Relaxed crystal structures

NaZnP (P4/nmm), relaxed in r2SCAN+rVV10:
{"group": "P4/nmm", "origin": 2, "cell": {"a": 4.013, "c": 6.832}, "sites": [["Na", "2c", 0.25, 0.25, 0.6444], ["Zn", "2a", 0.75, 0.25, 0], ["P", "2c", 0.25, 0.25, 0.2127]]}

NaSnP (P63mc), relaxed in r2SCAN+rVV10:
{"group": "P6_3mc", "cell": {"a": 3.862, "c": 12.005}, "sites": [["Na", "2a", 0, 0, 0], ["P", "2b", "1/3", "2/3", 0.1602], ["Sn", "2b", "1/3", "2/3", 0.7709]]}

NaZn4P3 (P4/mmm), relaxed in r2SCAN+rVV10:
{"group": "P4/mmm", "cell": {"a": 3.957, "c": 9.565}, "sites": [["Na", "1a", 0, 0, 0], ["Zn", "4i", 0, 0.5, 0.334], ["P", "1b", 0, 0, 0.5], ["P", "2h", 0.5, 0.5, 0.1945]]}

KNaZn2P2 (Pmma), relaxed in r2SCAN+rVV10:
{"group": "Pmma", "cell": {"a": 9.354, "b": 4.03, "c": 6.977}, "sites": [["Na", "2a", 0, 0, 0], ["K", "2d", 0, 0.5, 0.5], ["P", "2e", 0.25, 0, 0.3286], ["P", "2f", 0.25, 0.5, 0.8348], ["Zn", "2e", 0.25, 0, 0.667], ["Zn", "2f", 0.25, 0.5, 0.1639]]}

RbNaZn2P2 (Pmma), relaxed in r2SCAN+rVV10:
{"group": "Pmma", "cell": {"a": 9.846, "b": 4.042, "c": 7.01}, "sites": [["Na", "2a", 0, 0, 0], ["Rb", "2d", 0, 0.5, 0.5], ["P", "2e", 0.25, 0, 0.3253], ["P", "2f", 0.25, 0.5, 0.8345], ["Zn", "2e", 0.25, 0, 0.6659], ["Zn", "2f", 0.25, 0.5, 0.162]]}

KNaCd2P2 (Pmma), relaxed in r2SCAN+rVV10:
{"group": "Pmma", "cell": {"a": 9.026, "b": 4.372, "c": 7.565}, "sites": [["Na", "2a", 0, 0, 0], ["K", "2d", 0, 0.5, 0.5], ["P", "2e", 0.25, 0, 0.3292], ["P", "2f", 0.25, 0.5, 0.8345], ["Cd", "2e", 0.25, 0, 0.6681], ["Cd", "2f", 0.25, 0.5, 0.1636]]}

NaBe4P3 (P4/mmm), relaxed in r2SCAN+rVV10:
{"group": "P4/mmm", "cell": {"a": 3.587, "c": 9.059}, "sites": [["Na", "1a", 0, 0, 0], ["Be", "4i", 0, 0.5, 0.3442], ["P", "1b", 0, 0, 0.5], ["P", "2h", 0.5, 0.5, 0.214]]}

NaBe4AlP4 (I-4m2), relaxed in r2SCAN+rVV10:
{"group": "I-4m2", "cell": {"a": 3.629, "c": 23.973}, "sites": [["Na", "2a", 0, 0, 0], ["Al", "2c", 0, 0.5, 0.25], ["Be", "4f", 0, 0.5, 0.1251], ["Be", "4f", 0, 0.5, 0.866], ["P", "4e", 0, 0, 0.1878], ["P", "4e", 0, 0, 0.4193]]}

NaBe4P3 (R-3m), relaxed in r2SCAN+rVV10:
{"group": "R-3m", "cell": {"a": 3.632, "c": 29.996}, "sites": [["Na", "3a", 0, 0, 0], ["P", "3b", 0, 0, 0.5], ["P", "6c", 0, 0, 0.2663], ["Be", "6c", 0, 0, 0.4162], ["Be", "6c", 0, 0, 0.197]]}

NaBe4P3 (Amm2), relaxed in r2SCAN+rVV10:
{"group": "Amm2", "cell": {"a": 3.601, "b": 3.613, "c": 18.27}, "sites": [["Na", "2a", 0, 0, 0], ["Be", "2a", 0, 0, 0.1881], ["Be", "2a", 0, 0, 0.3422], ["Be", "2b", 0.5, 0, 0.6878], ["Be", "2b", 0.5, 0, 0.8424], ["P", "2a", 0, 0, 0.7665], ["P", "2b", 0.5, 0, 0.1254], ["P", "2b", 0.5, 0, 0.4075]]}

NaBe4P3 (Cmcm), relaxed in r2SCAN+rVV10:
{"group": "Cmcm", "cell": {"a": 3.61, "b": 11.686, "c": 10.416}, "sites": [["Na", "4c", 0, 0.3209, 0.25], ["P", "4c", 0, 0.5933, 0.25], ["P", "8f", 0, 0.8687, 0.0478], ["Be", "8f", 0, 0.0371, 0.1337], ["Be", "8f", 0, 0.6783, 0.0563]]}

NaBe4P3 (P-3m1), relaxed in r2SCAN+rVV10:
{"group": "P-3m1", "cell": {"a": 3.613, "c": 10.4}, "sites": [["Na", "1a", 0, 0, 0], ["P", "1b", 0, 0, 0.5], ["P", "2d", "1/3", "2/3", 0.202], ["Be", "2d", "1/3", "2/3", 0.4134], ["Be", "2d", "1/3", "2/3", 0.7873]]}
